Relaxed crystal structures

Na3YSi6O15 (C2/m), relaxed in r2SCAN:
{"group": "C2/m", "cell": {"a": 18.451, "b": 8.364, "c": 10.442, "beta": 123.98}, "sites": [["Na", "4i", 0.2022, 0, 0.3729], ["Na", "8j", 0.0118, 0.251, 0.7606], ["Y", "2a", 0, 0, 0], ["Y", "2d", 0, 0.5, 0.5], ["Si", "4i", 0.1528, 0, 0.868], ["Si", "4i", 0.3475, 0, 0.0634], ["Si", "8j", 0.1508, 0.1806, 0.615], ["Si", "8j", 0.1508, 0.3208, 0.186], ["O", "4i", 0.0747, 0, 0.8905], ["O", "4i", 0.1429, 0, 0.5416], ["O", "4i", 0.2497, 0, 0.0276], ["O", "4i", 0.3623, 0, 0.7644], ["O", "4i", 0.4246, 0, 0.2404], ["O", "8j", 0.0815, 0.3026, 0.4938], ["O", "8j", 0.0856, 0.1892, 0.175], ["O", "8j", 0.1436, 0.1551, 0.763], ["O", "8j", 0.1425, 0.3441, 0.0226], ["O", "8j", 0.2495, 0.2583, 0.3206]]}

Na3YBr6 (P21/c), relaxed in r2SCAN:
{"group": "P2_1/n", "cell": {"a": 7.145, "b": 7.704, "c": 10.756, "beta": 90.82}, "sites": [["Y", "2a", 0, 0, 0], ["Na", "2d", 0, 0, 0.5], ["Na", "4e", 0.5356, 0.9087, 0.2409], ["Br", "4e", 0.147, 0.0602, 0.2402], ["Br", "4e", 0.6809, 0.1799, 0.0685], ["Br", "4e", 0.168, 0.3081, 0.9208]]}

NaVO3 (C2/c), relaxed in r2SCAN:
{"group": "C2/c", "cell": {"a": 10.613, "b": 9.428, "c": 5.877, "beta": 109.62}, "sites": [["Na", "4e", 0, 0.9119, 0.25], ["Na", "4e", 0, 0.284, 0.25], ["V", "8f", 0.2922, 0.0897, 0.2675], ["O", "8f", 0.1275, 0.0999, 0.1662], ["O", "8f", 0.3564, 0.2486, 0.326], ["O", "8f", 0.3525, 0.0032, 0.0506]]}

CsNaV2O6 (C2/c), relaxed in r2SCAN:
{"group": "C2/c", "cell": {"a": 10.734, "b": 10.863, "c": 5.869, "beta": 102.34}, "sites": [["Na", "4e", 0, 0.9056, 0.25], ["Cs", "4e", 0, 0.2973, 0.25], ["V", "8f", 0.2827, 0.0775, 0.1933], ["O", "8f", 0.1258, 0.0708, 0.1314], ["O", "8f", 0.3349, 0.219, 0.2407], ["O", "8f", 0.3416, 0.0088, 0.9571]]}

Cs2NaP3O9 (R3), relaxed in r2SCAN:
{"group": "R3", "cell": {"a": 7.402, "c": 16.51}, "sites": [["Na", "3a", 0, 0, 0.204], ["Cs", "3a", 0, 0, 0.532], ["Cs", "3a", 0, 0, 0.7997], ["P", "9b", 0.1985, 0.9519, 0.011], ["O", "9b", 0.2226, 0.9499, 0.1004], ["O", "9b", 0.3406, 0.9278, 0.955], ["O", "9b", 0.2116, 0.1718, 0.9847]]}

Rb3NaBaW3O12 (Ia-3), relaxed in r2SCAN:
{"group": "Ia-3", "cell": {"a": 14.497}, "sites": [["Na", "8a", 0, 0, 0], ["Ba", "8b", 0.25, 0.25, 0.25], ["Rb", "24d", 0.1247, 0, 0.25], ["W", "24d", 0.3793, 0, 0.25], ["O", "48e", 0.9519, 0.0487, 0.1642], ["O", "48e", 0.3001, 0.1953, 0.4152]]}

K3NaBaW3O12 (Ia-3), relaxed in r2SCAN:
{"group": "Ia-3", "cell": {"a": 14.189}, "sites": [["Na", "8a", 0, 0, 0], ["Ba", "8b", 0.25, 0.25, 0.25], ["K", "24d", 0.1253, 0, 0.25], ["W", "24d", 0.3815, 0, 0.25], ["O", "48e", 0.956, 0.0533, 0.1648], ["O", "48e", 0.3051, 0.1953, 0.4164]]}

Cs2NaP3O9 (P213), relaxed in r2SCAN:
{"group": "P2_13", "cell": {"a": 10.194}, "sites": [["Na", "4a", 0.1571, 0.1571, 0.1571], ["Cs", "4a", 0.5106, 0.5106, 0.5106], ["Cs", "4a", 0.7666, 0.7666, 0.7666], ["P", "12b", 0.1023, 0.9652, 0.8727], ["O", "12b", 0.1961, 0.0498, 0.9456], ["O", "12b", 0.1374, 0.9093, 0.7435], ["O", "12b", 0.9658, 0.0474, 0.8484]]}

Cs2NaP3O6S3 (P213), relaxed in r2SCAN:
{"group": "P2_13", "cell": {"a": 10.83}, "sites": [["Na", "4a", 0.1895, 0.1895, 0.1895], ["Cs", "4a", 0.4721, 0.4721, 0.4721], ["Cs", "4a", 0.7761, 0.7761, 0.7761], ["P", "12b", 0.0894, 0.9432, 0.8705], ["S", "12b", 0.2215, 0.0398, 0.9445], ["O", "12b", 0.1104, 0.8767, 0.7523], ["O", "12b", 0.9666, 0.0289, 0.844]]}

Cs2NaAs3O9 (P213), relaxed in r2SCAN:
{"group": "P2_13", "cell": {"a": 10.483}, "sites": [["Na", "4a", 0.1493, 0.1493, 0.1493], ["Cs", "4a", 0.5129, 0.5129, 0.5129], ["Cs", "4a", 0.7629, 0.7629, 0.7629], ["As", "12b", 0.1038, 0.9552, 0.8632], ["O", "12b", 0.1989, 0.0498, 0.9438], ["O", "12b", 0.1427, 0.8982, 0.7239], ["O", "12b", 0.9584, 0.0414, 0.8303]]}

Cs2NaAs3O9 (R3), relaxed in r2SCAN:
{"group": "R3", "cell": {"a": 7.588, "c": 17.124}, "sites": [["Na", "3a", 0, 0, 0.201], ["Cs", "3a", 0, 0, 0.5372], ["Cs", "3a", 0, 0, 0.8051], ["As", "9b", 0.2063, 0.9448, 0.0115], ["O", "9b", 0.2269, 0.9476, 0.1071], ["O", "9b", 0.366, 0.9259, 0.9535], ["O", "9b", 0.2261, 0.1807, 0.9805]]}

Cs2NaAs3O9 (P63/m), relaxed in r2SCAN:
{"group": "P6_3/m", "cell": {"a": 7.462, "c": 11.393}, "sites": [["Cs", "4f", "1/3", "2/3", 0.0498], ["Na", "2b", 0, 0, 0], ["As", "6h", 0.3829, 0.1242, 0.25], ["O", "6h", 0.4869, 0.3943, 0.25], ["O", "12i", 0.0315, 0.7569, 0.6229]]}

Cs2NaAs3O9 (P21/c), relaxed in r2SCAN:
{"group": "P2_1/a", "cell": {"a": 14.696, "b": 11.419, "c": 7.492, "beta": 120.53}, "sites": [["Na", "4e", 0.731, -0.0005, 0.9771], ["Cs", "4e", 0.0953, 0.0555, 0.3494], ["Cs", "4e", 0.0819, 0.4336, 0.3255], ["As", "4e", 0.062, 0.2418, 0.8762], ["As", "4e", 0.8806, 0.2425, 0.3961], ["As", "4e", 0.8199, 0.2435, 0.7595], ["O", "4e", 0.1506, 0.1444, 1.019], ["O", "4e", 0.0786, 0.3832, 0.9127], ["O", "4e", 0.8597, 0.1314, 0.2426], ["O", "4e", 0.8863, 0.3799, 0.3411], ["O", "4e", 0.7459, 0.1391, 0.7652], ["O", "4e", 0.8036, 0.3826, 0.7898], ["O", "4e", 0.9535, 0.2, 0.9122], ["O", "4e", 0.0079, 0.2018, 0.6137], ["O", "4e", 0.7978, 0.2255, 0.5017]]}
